Relaxed crystal structures

Co4SnS8 (F-43m), relaxed in r2SCAN:
{"group": "F-43m", "cell": {"a": 9.742}, "sites": [["Co", "16e", 0.3808, 0.3808, 0.3808], ["Sn", "4a", 0, 0, 0], ["S", "16e", 0.1429, 0.1429, 0.1429], ["S", "16e", 0.6075, 0.6075, 0.6075]]}

Ba3SnS5 (I4/mcm), relaxed in r2SCAN:
{"group": "I4/mcm", "cell": {"a": 8.472, "c": 14.498}, "sites": [["Ba", "4a", 0, 0, 0.25], ["Ba", "8h", 0.6627, 0.1627, 0], ["Sn", "4b", 0, 0.5, 0.25], ["S", "4c", 0, 0, 0], ["S", "16l", 0.1533, 0.6533, 0.1473]]}

Ba3SnS5 (Pnma), relaxed in r2SCAN:
{"group": "Pnma", "cell": {"a": 12.326, "b": 9.789, "c": 8.837}, "sites": [["Ba", "8d", 0.1839, 0.0185, 0.0828], ["Ba", "4c", 0.0152, 0.25, 0.6123], ["Sn", "4c", 0.3995, 0.25, 0.3046], ["S", "4c", 0.2083, 0.25, 0.3527], ["S", "4c", 0.5052, 0.25, 0.5272], ["S", "8d", 0.441, 0.0504, 0.1699], ["S", "4c", 0.2681, 0.25, 0.8219]]}
